Relaxed structures from a DFT study of Cr on Ga's site at the threading mixed (a+c) dislocation in GaN (P63mc)

They can include metastable forms and reference structures, such as a clean host or a free molecule. Learned potentials proposed many of the starting structures, and made any amorphous part.

The defect in the dipole's cell (CrGa335N336, net moment 3 μB), relaxed in r2SCAN:
672
Lattice="19.2073 -19.3712 2.4399 18.9034 19.3712 -3.2153 0 0 10.3674" pbc="T T T"
N 16.954 11.996 -1.871
N 21.712 9.215 -1.77
N 20.169 11.986 -1.758
N 23.337 11.995 -1.789
N 15.477 14.845 -1.823
N 18.725 14.771 -1.665
Ga 13.678 10.166 -1.556
N 21.92 14.763 -1.638
Ga 28.051 7.449 -1.479
N 17.449 17.575 -1.458
Ga 26.454 10.162 -1.359
N 20.625 17.538 -1.44
Ga 16.894 10.12 -1.278
Ga 15.338 12.949 -1.325
Ga 24.919 7.424 -1.186
Ga 23.302 10.159 -1.173
Ga 24.939 12.915 -1.18
Ga 26.637 4.716 -1.105
Ga 18.55 7.351 -1.138
Ga 21.761 7.389 -1.078
Ga 20.116 10.134 -1.147
Ga 18.573 12.901 -1.133
Ga 21.774 12.908 -1.089
Ga 17.152 15.702 -1.011
Ga 20.341 4.614 -0.905
Ga 23.52 4.647 -0.927
Ga 20.357 15.674 -0.944
Ga 28.589 2.097 -0.789
Ga 35.31 1 -0.66
Ga 32.172 1.292 -0.653
Ga 25.46 1.913 -0.682
Ga 19.079 18.455 -0.727
Ga 19.144 1.823 -0.616
Ga 22.304 1.866 -0.622
Ga 30.313 -0.518 -0.506
Ga 21.062 -0.927 -0.288
Ga 24.223 -0.889 -0.315
Ga 27.363 -0.809 -0.335
N 7.076 4.641 -0.284
N 32.501 4.817 -0.293
Ga 12.849 0.539 -0.123
Ga 34.131 3.818 -0.105
N 10.35 4.575 -0.114
N 8.86 7.396 -0.066
Ga 26.215 -3.634 0.025
Ga 9.879 0.841 0.031
Ga 3.56 0.92 0.042
Ga 6.727 0.912 0.035
N 31.311 -4.393 0.11
N 10.523 10.207 0.095
Ga 29.49 -3.56 0.237
N 12.118 7.325 0.217
Ga 16.793 -3.799 0.324
Ga 5.439 3.695 0.257
Ga 8.65 3.664 0.328
N 29.533 4.812 0.328
N 13.711 4.41 0.4
Ga 7.209 6.468 0.45
N 13.722 10.18 0.417
N 27.981 7.475 0.463
Ga 11.924 3.575 0.556
Ga 10.427 6.413 0.637
N 15.329 7.283 0.591
N 26.406 10.185 0.586
N 15.374 12.969 0.643
Ga 31.274 -6.29 0.719
N 12.202 -4.772 0.733
N 16.917 10.124 0.688
Ga 15.399 -6.586 0.842
Ga 31.162 4.093 0.795
N 26.594 4.69 0.838
N 18.567 7.331 0.826
N 24.894 7.419 0.76
N 20.116 10.135 0.811
N 23.279 10.168 0.778
N 18.572 12.917 0.827
N 24.894 12.947 0.768
N 10.644 -7.44 0.896
N 17.133 4.504 0.933
Ga 29.605 6.616 0.934
N 21.762 7.375 0.877
Ga 12.081 9.205 0.862
N 21.75 12.929 0.865
N 17.132 15.727 0.949
N 33.478 -1.652 0.978
N 23.526 4.622 1.025
Ga 13.672 6.288 1.015
N 20.323 15.705 1.013
Ga 13.845 -9.269 1.088
N 20.366 4.581 1.055
Ga 28.018 9.279 1.081
Ga 13.694 12.056 1.066
N 7.551 -7.388 1.244
Ga 13.845 -4.064 1.193
Ga 33.125 -3.533 1.23
N 28.64 2.017 1.163
Ga 15.276 9.175 1.186
N 19.041 18.494 1.227
Ga 12.276 -6.584 1.344
N 9.224 -4.667 1.272
N 35.339 1.039 1.299
N 32.213 1.353 1.291
N 19.172 1.779 1.344
N 22.336 1.833 1.335
N 25.495 1.874 1.276
Ga 26.503 6.534 1.336
Ga 16.933 11.982 1.345
N 30.291 -0.541 1.418
N 16.014 1.633 1.359
Ga 28.194 3.846 1.449
Ga 16.953 6.401 1.407
Ga 18.51 9.2 1.405
Ga 24.879 9.251 1.353
Ga 23.339 11.993 1.444
Ga 15.449 14.8 1.389
Ga 10.697 -9.244 1.516
N 6.158 -4.608 1.497
Ga 23.373 6.48 1.531
Ga 21.717 9.226 1.46
Ga 20.156 11.978 1.468
N 11.2 -1.986 1.567
N 24.248 -0.926 1.64
N 27.377 -0.855 1.615
Ga 15.617 3.505 1.597
Ga 20.192 6.451 1.555
Ga 18.701 14.746 1.556
Ga 21.901 14.748 1.59
N 8.056 -1.85 1.683
N 14.765 -1.366 1.709
N 17.907 -1.059 1.729
N 21.086 -0.966 1.669
Ga 35.138 -0.847 1.717
Ga 25.138 3.734 1.697
Ga 9.165 -6.506 1.788
N 4.892 -1.832 1.755
N 12.833 0.568 1.807
Ga 18.816 3.652 1.751
Ga 22.001 3.698 1.778
N 34.139 3.877 1.82
Ga 17.428 17.536 1.765
Ga 20.599 17.514 1.787
Ga 10.829 -3.823 1.854
N 23.037 -3.712 1.949
Ga 32.112 -0.575 1.857
N 19.877 -3.75 2.026
N 26.245 -3.675 1.987
N 3.587 0.943 1.997
N 6.753 0.939 1.99
N 9.895 0.881 1.982
Ga 27.153 1.031 1.992
Ga 30.337 1.45 2.014
N 23.064 -14.724 2.116
Ga 7.764 -3.709 2.136
Ga 17.674 0.828 2.111
Ga 20.81 0.91 2.086
Ga 23.971 0.949 2.055
Ga 33.83 2.019 2.101
N 19.889 -14.717 2.179
N 24.827 -11.969 2.248
N 21.625 -6.486 2.192
N 24.819 -6.46 2.172
N 29.514 -3.567 2.183
N 5.467 3.719 2.215
N 21.628 -11.978 2.265
N 23.27 -9.224 2.26
N 26.487 -9.199 2.318
N 28.058 -6.402 2.321
N 16.773 -3.881 2.261
Ga 4.628 -3.691 2.252
Ga 29.047 -1.675 2.346
Ga 14.654 0.576 2.254
N 8.683 3.698 2.291
N 16.752 -14.644 2.363
N 18.472 -11.963 2.428
N 20.094 -9.244 2.36
N 18.475 -6.536 2.378
Ga 19.559 -1.884 2.445
Ga 22.721 -1.841 2.389
Ga 25.884 -1.792 2.382
Ga 12.879 -1.402 2.41
Ga 9.703 -1.004 2.386
Ga 6.517 -0.931 2.448
N 7.232 6.488 2.41
Ga 19.593 -18.445 2.508
Ga 16.393 -2.035 2.538
Ga 3.343 -0.923 2.481
N 11.958 3.596 2.515
N 16.937 -9.251 2.625
N 31.073 3.746 2.597
N 10.464 6.43 2.604
Ga 21.466 -15.682 2.713
N 31.341 -6.293 2.697
Ga 21.495 -4.622 2.694
Ga 24.672 -4.584 2.669
Ga 11.562 1.699 2.715
Ga 2.037 1.848 2.721
Ga 8.382 1.817 2.723
Ga 5.207 1.85 2.705
Ga 18.317 -15.667 2.814
Ga 23.221 -12.908 2.847
N 15.324 -11.925 2.766
Ga 23.239 -7.371 2.845
N 15.34 -6.556 2.78
Ga 27.929 -4.499 2.794
N 12.117 9.198 2.835
Ga 20.059 -12.916 2.934
Ga 21.697 -10.152 2.936
Ga 24.875 -10.126 2.909
Ga 26.443 -7.328 2.899
Ga 18.391 -4.682 2.864
Ga 7.097 4.613 2.937
Ga 32.672 4.701 2.89
N 29.556 6.532 2.874
Ga 28.084 -10.114 3.033
N 13.785 -9.233 3.028
Ga 20.09 -7.408 2.954
N 13.727 -3.777 3.01
N 13.735 6.299 2.993
N 27.972 9.242 3.023
N 13.717 12.067 3.039
Ga 18.552 -10.159 3.12
Ga 29.679 -7.273 3.134
Ga 10.357 4.532 3.098
Ga 16.931 -12.874 3.171
N 12.191 -11.88 3.232
Ga 16.969 -7.436 3.242
N 33.115 -3.531 3.185
Ga 8.85 7.379 3.15
N 15.307 9.172 3.159
N 12.213 -6.524 3.284
Ga 15.318 -4.718 3.336
Ga 31.36 -4.425 3.346
N 26.452 6.489 3.28
N 24.853 9.233 3.3
Ga 10.489 10.194 3.307
N 16.953 11.996 3.313
N 28.114 3.755 3.387
N 16.98 6.38 3.373
Ga 12.08 7.299 3.427
N 18.525 9.196 3.366
N 21.712 9.215 3.414
N 20.169 11.985 3.426
N 23.337 11.995 3.395
N 15.477 14.845 3.361
Ga 15.413 -10.136 3.46
N 10.633 -9.2 3.458
N 15.542 3.52 3.531
N 20.182 6.427 3.512
N 23.342 6.448 3.482
N 18.726 14.769 3.519
N 21.92 14.763 3.545
Ga 13.816 -12.779 3.637
N 25.077 3.681 3.644
Ga 13.757 4.42 3.64
Ga 29.729 4.735 3.586
Ga 13.678 10.166 3.628
Ga 13.84 -7.439 3.682
N 9.103 -6.461 3.731
N 35.108 -0.814 3.67
N 18.772 3.622 3.71
N 21.952 3.656 3.733
Ga 28.05 7.447 3.704
N 20.627 17.536 3.744
N 17.451 17.571 3.725
N 10.734 -3.738 3.79
N 32.084 -0.564 3.793
Ga 15.296 7.291 3.801
Ga 26.453 10.162 3.826
Ga 12.263 -10.096 3.892
N 30.266 1.326 3.949
Ga 16.893 10.12 3.906
Ga 15.338 12.949 3.859
Ga 12.35 -4.725 3.979
N 20.755 0.861 4.039
N 23.908 0.896 4.01
N 27.084 0.973 3.952
N 33.83 2.083 4.042
Ga 18.549 7.351 4.046
Ga 24.917 7.425 3.998
Ga 20.116 10.134 4.037
Ga 23.301 10.159 4.011
Ga 24.938 12.915 4.004
Ga 10.707 -7.412 4.14
N 7.698 -3.659 4.082
N 17.624 0.789 4.06
Ga 17.087 4.556 4.146
Ga 26.625 4.719 4.083
Ga 21.761 7.389 4.106
Ga 18.573 12.9 4.052
Ga 21.774 12.908 4.095
N 4.577 -3.653 4.203
Ga 33.465 -1.724 4.194
N 14.618 0.549 4.187
Ga 17.153 15.7 4.173
Ga 20.357 15.673 4.24
N 22.669 -1.892 4.344
N 25.834 -1.849 4.338
N 28.967 -1.773 4.302
N 12.824 -1.326 4.346
N 9.645 -0.952 4.346
Ga 20.339 4.614 4.279
Ga 23.516 4.648 4.258
N 19.508 -1.938 4.4
N 3.295 -0.883 4.435
N 6.461 -0.885 4.404
Ga 28.588 2.088 4.397
N 19.619 -18.416 4.464
Ga 7.575 -7.384 4.485
Ga 9.252 -4.689 4.516
N 16.391 -2.112 4.489
Ga 35.326 0.974 4.53
Ga 32.177 1.281 4.535
Ga 25.46 1.912 4.499
Ga 19.08 18.454 4.457
N 21.445 -4.662 4.646
N 24.643 -4.619 4.629
Ga 15.989 1.711 4.581
Ga 19.144 1.823 4.568
Ga 22.304 1.866 4.561
N 21.491 -15.659 4.666
Ga 6.15 -4.622 4.732
Ga 30.317 -0.534 4.664
N 11.499 1.782 4.673
N 1.992 1.888 4.674
N 5.165 1.89 4.66
N 8.343 1.865 4.679
N 18.339 -15.636 4.762
N 23.232 -12.891 4.801
N 23.22 -7.386 4.799
N 18.315 -4.738 4.809
N 27.918 -4.552 4.764
Ga 11.148 -2.071 4.8
Ga 27.363 -0.811 4.849
N 32.584 4.791 4.818
N 20.056 -12.898 4.883
N 21.684 -10.149 4.887
N 24.881 -10.123 4.867
N 20.047 -7.426 4.901
N 26.447 -7.345 4.862
Ga 8.024 -1.883 4.91
Ga 14.735 -1.284 4.947
Ga 21.062 -0.926 4.896
Ga 24.222 -0.89 4.869
N 7.078 4.641 4.899
N 28.109 -10.113 4.999
Ga 4.864 -1.854 4.983
Ga 17.886 -0.997 4.951
Ga 34.197 3.78 5.001
N 16.91 -12.848 5.11
N 18.519 -10.155 5.064
N 29.715 -7.29 5.108
Ga 12.849 0.539 5.061
N 10.351 4.575 5.069
N 8.861 7.396 5.118
Ga 18.08 -17.499 5.22
N 16.902 -7.465 5.184
Ga 23.013 -3.678 5.176
Ga 26.215 -3.635 5.208
Ga 9.88 0.841 5.214
Ga 3.563 0.919 5.226
Ga 6.729 0.912 5.219
Ga 23.103 -14.752 5.344
N 15.201 -4.809 5.274
N 31.31 -4.392 5.293
Ga 19.864 -3.71 5.259
N 10.523 10.207 5.279
Ga 19.951 -14.754 5.411
N 15.36 -10.151 5.401
Ga 21.625 -6.46 5.424
Ga 24.802 -6.432 5.398
Ga 29.488 -3.562 5.42
Ga 5.442 3.695 5.441
N 12.118 7.325 5.401
Ga 21.661 -11.99 5.498
Ga 24.838 -11.978 5.474
Ga 23.277 -9.215 5.49
Ga 26.474 -9.193 5.54
Ga 28.022 -6.382 5.54
Ga 16.794 -3.798 5.507
Ga 8.652 3.664 5.512
N 29.624 4.766 5.53
Ga 16.864 -14.695 5.603
N 13.766 -12.824 5.571
Ga 20.122 -9.235 5.597
N 13.765 -7.475 5.622
Ga 18.498 -6.507 5.618
N 13.712 4.41 5.584
Ga 7.21 6.468 5.634
N 27.998 7.458 5.643
N 13.722 10.181 5.601
Ga 18.529 -11.982 5.666
Ga 11.925 3.576 5.74
N 12.203 -10.133 5.833
Ga 10.428 6.413 5.821
N 15.33 7.283 5.774
N 26.413 10.178 5.77
N 15.374 12.971 5.827
Ga 16.988 -9.261 5.867
Ga 31.274 -6.29 5.902
N 12.202 -4.769 5.917
N 24.902 7.415 5.944
N 16.917 10.124 5.872
Ga 15.408 -11.962 6.008
Ga 15.399 -6.584 6.025
Ga 31.287 4.089 6.013
N 26.618 4.686 6.024
N 18.568 7.331 6.01
Ga 12.082 9.206 6.046
N 20.117 10.136 5.994
N 23.282 10.166 5.962
N 18.572 12.919 6.012
N 21.75 12.929 6.048
N 24.896 12.944 5.952
N 10.642 -7.435 6.08
N 17.134 4.505 6.117
Ga 29.626 6.592 6.106
N 21.765 7.375 6.061
N 17.13 15.733 6.134
N 33.483 -1.652 6.159
N 20.369 4.581 6.239
N 23.534 4.622 6.21
Ga 13.673 6.289 6.199
Ga 13.694 12.057 6.249
N 20.322 15.706 6.197
Ga 13.845 -9.265 6.27
N 28.638 2.001 6.347
Ga 28.026 9.267 6.263
N 7.55 -7.388 6.428
Ga 13.845 -4.061 6.377
Ga 33.125 -3.533 6.413
Ga 15.277 9.175 6.37
N 19.038 18.498 6.411
Ga 12.278 -11.925 6.484
Ga 12.275 -6.582 6.528
N 9.223 -4.665 6.456
N 35.341 1.024 6.49
N 32.193 1.365 6.478
N 16.015 1.633 6.542
N 19.172 1.779 6.527
N 22.336 1.833 6.518
N 25.496 1.873 6.458
Ga 26.514 6.531 6.521
Ga 24.883 9.249 6.537
Ga 16.933 11.983 6.529
N 30.299 -0.573 6.595
Ga 28.227 3.839 6.621
Ga 16.954 6.401 6.591
Ga 18.511 9.201 6.588
Ga 21.719 9.226 6.644
Ga 23.34 11.993 6.628
Ga 15.447 14.803 6.573
Ga 10.694 -9.237 6.702
N 6.157 -4.607 6.681
Ga 20.194 6.452 6.738
Ga 23.378 6.48 6.714
Ga 20.156 11.979 6.652
Ga 18.699 14.749 6.74
N 11.2 -1.985 6.751
N 24.248 -0.925 6.824
N 27.38 -0.857 6.8
Ga 15.618 3.505 6.781
Ga 21.9 14.748 6.774
N 4.892 -1.832 6.939
N 8.055 -1.85 6.867
N 14.764 -1.366 6.893
N 17.907 -1.059 6.913
N 21.086 -0.966 6.853
Ga 35.141 -0.855 6.908
Ga 18.818 3.652 6.935
Ga 25.151 3.735 6.88
N 34.175 3.853 6.895
Ga 9.163 -6.503 6.972
Ga 10.829 -3.822 7.038
Ga 32.122 -0.582 7.043
N 12.833 0.569 6.99
Ga 22.006 3.699 6.962
Ga 17.423 17.544 6.952
Ga 20.596 17.516 6.971
N 23.037 -3.712 7.133
N 18.037 -17.454 7.175
N 19.877 -3.75 7.21
N 26.245 -3.676 7.17
N 3.588 0.943 7.181
N 6.753 0.939 7.174
N 9.895 0.882 7.166
Ga 23.971 0.95 7.238
Ga 27.145 1.029 7.18
Ga 30.303 1.367 7.173
N 23.07 -14.724 7.299
Ga 7.764 -3.708 7.32
Ga 17.674 0.828 7.295
Ga 20.81 0.91 7.27
Ga 33.83 2.03 7.264
N 19.906 -14.718 7.36
N 21.633 -11.978 7.448
N 24.829 -11.969 7.432
N 23.271 -9.224 7.444
N 21.626 -6.486 7.375
N 24.819 -6.46 7.356
N 16.773 -3.882 7.444
Ga 4.627 -3.691 7.436
N 29.512 -3.575 7.368
Ga 14.654 0.576 7.438
N 5.468 3.719 7.399
N 16.806 -14.64 7.534
N 20.097 -9.243 7.544
N 26.488 -9.199 7.501
N 28.057 -6.404 7.505
Ga 29.045 -1.688 7.536
N 8.684 3.698 7.475
N 18.482 -11.961 7.611
N 18.476 -6.535 7.561
Ga 19.559 -1.884 7.629
Ga 22.721 -1.84 7.573
Ga 25.884 -1.794 7.566
Ga 12.878 -1.4 7.593
Ga 9.703 -1.003 7.57
Ga 6.517 -0.931 7.632
N 7.233 6.488 7.594
Ga 19.6 -18.45 7.691
Ga 16.393 -2.035 7.722
Ga 3.343 -0.923 7.665
N 11.958 3.596 7.699
N 16.941 -9.251 7.809
N 31.17 3.841 7.848
N 10.464 6.431 7.787
Ga 21.476 -15.684 7.897
N 15.346 -11.928 7.949
N 31.341 -6.293 7.88
Ga 21.495 -4.622 7.877
Ga 24.672 -4.585 7.853
Ga 11.562 1.7 7.899
Ga 2.037 1.848 7.904
Ga 8.382 1.817 7.906
Ga 5.207 1.85 7.889
Ga 18.342 -15.673 8.002
Ga 23.224 -12.908 8.031
Ga 23.239 -7.371 8.028
N 15.341 -6.558 7.964
Ga 18.391 -4.682 8.047
Ga 27.927 -4.504 7.979
N 29.553 6.541 8.043
N 12.118 9.198 8.019
Ga 20.066 -12.917 8.116
Ga 21.699 -10.152 8.12
Ga 24.875 -10.126 8.093
Ga 20.091 -7.408 8.137
Ga 26.443 -7.33 8.083
Ga 7.098 4.614 8.121
Cr 32.801 4.662 8.139
Ga 28.085 -10.114 8.217
N 13.79 -9.238 8.21
N 13.727 -3.779 8.195
N 13.736 6.299 8.177
N 27.973 9.241 8.204
N 13.717 12.067 8.223
Ga 18.556 -10.159 8.303
Ga 29.679 -7.274 8.318
Ga 10.358 4.532 8.282
Ga 8.85 7.379 8.334
N 15.308 9.172 8.342
Ga 16.948 -12.88 8.356
N 12.221 -11.899 8.424
Ga 16.971 -7.436 8.425
N 33.112 -3.527 8.368
N 12.215 -6.527 8.468
Ga 15.318 -4.72 8.52
Ga 31.359 -4.426 8.53
N 26.456 6.488 8.465
N 24.854 9.232 8.483
Ga 10.489 10.194 8.491
Ga 15.418 -10.139 8.642
N 10.642 -9.21 8.643
N 28.129 3.754 8.554
N 16.98 6.38 8.557
Ga 12.08 7.299 8.61
N 18.525 9.196 8.55
N 15.543 3.52 8.715
N 20.183 6.427 8.696
N 23.343 6.448 8.665
Ga 13.854 -12.812 8.804
N 25.084 3.682 8.826
Ga 13.757 4.42 8.824
Ga 29.733 4.763 8.765
Ga 13.841 -7.444 8.865
N 9.106 -6.465 8.915
N 35.101 -0.802 8.86
N 18.772 3.622 8.893
N 21.954 3.656 8.916
N 10.735 -3.74 8.974
N 32.083 -0.554 8.977
Ga 15.296 7.291 8.985
Ga 12.273 -10.109 9.077
N 27.085 0.976 9.138
N 30.266 1.34 9.113
Ga 12.35 -4.727 9.162
N 17.624 0.789 9.244
N 20.756 0.861 9.223
N 23.908 0.897 9.194
N 33.808 2.134 9.224
Ga 10.71 -7.418 9.324
N 7.699 -3.661 9.266
Ga 17.087 4.556 9.33
N 4.578 -3.653 9.387
Ga 33.461 -1.718 9.384
N 14.618 0.549 9.371
N 22.669 -1.891 9.527
N 25.835 -1.849 9.521
N 28.972 -1.767 9.489
N 12.824 -1.326 9.529
N 9.645 -0.952 9.53
N 19.621 -18.419 9.648
N 19.508 -1.938 9.584
N 3.293 -0.882 9.619
N 6.46 -0.885 9.588
Ga 7.578 -7.389 9.668
Ga 9.253 -4.691 9.699
N 16.391 -2.113 9.673
N 21.445 -4.662 9.829
N 24.644 -4.619 9.813
Ga 15.989 1.711 9.764
N 5.163 1.89 9.844
N 21.494 -15.66 9.85
Ga 6.151 -4.623 9.916
N 27.919 -4.551 9.948
N 11.499 1.782 9.857
N 1.988 1.889 9.858
N 8.342 1.865 9.863
N 18.352 -15.642 9.951
N 23.233 -12.891 9.985
N 23.22 -7.386 9.983
N 26.447 -7.344 10.046
N 18.314 -4.739 9.993
Ga 11.148 -2.072 9.983
N 20.059 -12.899 10.066
N 21.684 -10.149 10.071
N 24.881 -10.122 10.051
N 20.046 -7.427 10.085
Ga 8.024 -1.884 10.094
Ga 14.735 -1.284 10.13
Ga 17.886 -0.997 10.135
N 18.519 -10.159 10.248
N 28.109 -10.113 10.183
Ga 4.863 -1.854 10.167
N 16.917 -12.859 10.299
N 29.715 -7.29 10.292
Ga 18.08 -17.503 10.403
N 16.901 -7.469 10.368
Ga 19.864 -3.71 10.442
Ga 23.013 -3.678 10.36
Ga 23.104 -14.752 10.529
N 15.202 -4.811 10.458
Ga 19.955 -14.754 10.597
N 15.358 -10.16 10.584
Ga 21.625 -6.461 10.608
Ga 24.802 -6.432 10.582
N 13.78 -12.874 10.75
Ga 21.662 -11.99 10.682
Ga 24.838 -11.978 10.658
Ga 23.277 -9.215 10.673
Ga 26.474 -9.193 10.724
Ga 28.022 -6.381 10.724
Ga 16.856 -14.713 10.774
Ga 20.122 -9.237 10.781
N 13.766 -7.479 10.806
Ga 18.497 -6.509 10.802
Ga 18.531 -11.985 10.85
N 12.21 -10.145 11.016
Ga 16.987 -9.265 11.051
Ga 15.41 -11.971 11.189
Ga 12.288 -11.947 11.657
N 18.03 -17.449 12.357
